Relaxed structures: P63mc CdS(11-20) on P3121 GeO2(10-11)

2 cells of CdS(11-20) on 3 of GeO2(10-11), with [1-10-1] along [1-10-1]; the film is strained by +4.7% and +2.9% in the plane and −3.8% along its normal. The learned potential PET-MAD placed the film on the substrate, for up to three pairs of terminations. DFT then relaxed up to 6 Å on each side of the interface, with the rest of the substrate held and the rest of the film rigid, and the same atoms of each slab alone.

The strained slab of P63mc CdS(11-20) alone (36 Cd and 36 S atoms), relaxed in r2SCAN+rVV10:
72
Lattice="-7.3912 -7.081 0 7.3912 -7.081 0 0 0 30.24" pbc="T T F"
S 0.628 -10.074 7.082
S -4.268 -6.53 7.082
S 3.123 -6.53 7.081
S 0.63 -2.992 7.083
Cd 2.702 -11.263 7.677
Cd -6.338 -7.726 7.68
Cd 1.053 -7.726 7.679
Cd 2.702 -4.182 7.677
S -0.613 -13.571 9.147
Cd -0.628 -10.956 9.076
S -3.025 -10.03 9.147
Cd -3.007 -7.414 9.071
Cd 4.383 -7.414 9.071
S -0.613 -6.49 9.146
Cd -0.627 -3.875 9.076
S -3.024 -2.949 9.147
S 0.689 -10.008 11.12
S -4.327 -6.466 11.116
S 3.064 -6.467 11.116
S 0.69 -2.927 11.12
Cd 3.082 -10.955 11.183
Cd -6.719 -7.415 11.182
Cd 0.672 -7.415 11.182
Cd 3.082 -3.874 11.183
S -0.635 -13.514 13.124
Cd -0.613 -10.914 13.124
S -3.001 -9.973 13.125
Cd -3.038 -7.374 13.124
Cd 4.353 -7.374 13.124
S -0.635 -6.433 13.124
Cd -0.613 -3.833 13.124
S -3.001 -2.892 13.125
Cd 3.082 -10.914 15.12
S 0.694 -9.973 15.121
Cd -6.733 -7.374 15.12
Cd 0.658 -7.374 15.12
S -4.33 -6.433 15.119
S 3.061 -6.433 15.119
Cd 3.082 -3.833 15.12
S 0.695 -2.892 15.121
S -0.635 -13.514 17.114
Cd -0.613 -10.914 17.115
S -3.001 -9.973 17.116
Cd -3.038 -7.374 17.115
Cd 4.353 -7.374 17.115
S -0.635 -6.433 17.114
Cd -0.613 -3.833 17.115
S -3.001 -2.892 17.116
Cd 3.081 -10.956 19.058
S 0.688 -10.009 19.121
Cd -6.72 -7.416 19.057
Cd 0.672 -7.416 19.057
S -4.327 -6.468 19.123
S 3.064 -6.468 19.123
Cd 3.081 -3.875 19.058
S 0.688 -2.928 19.121
S -0.614 -13.572 21.093
S -3.026 -10.032 21.095
S -0.614 -6.491 21.093
S -3.026 -2.95 21.095
Cd -0.629 -10.957 21.164
Cd -3.009 -7.415 21.168
Cd 4.383 -7.415 21.168
Cd -0.629 -3.876 21.164
Cd 2.702 -11.264 22.564
Cd -6.339 -7.726 22.56
Cd 1.052 -7.727 22.56
Cd 2.701 -4.183 22.564
S 0.628 -10.075 23.159
S -4.269 -6.532 23.159
S 3.123 -6.532 23.159
S 0.628 -2.994 23.159
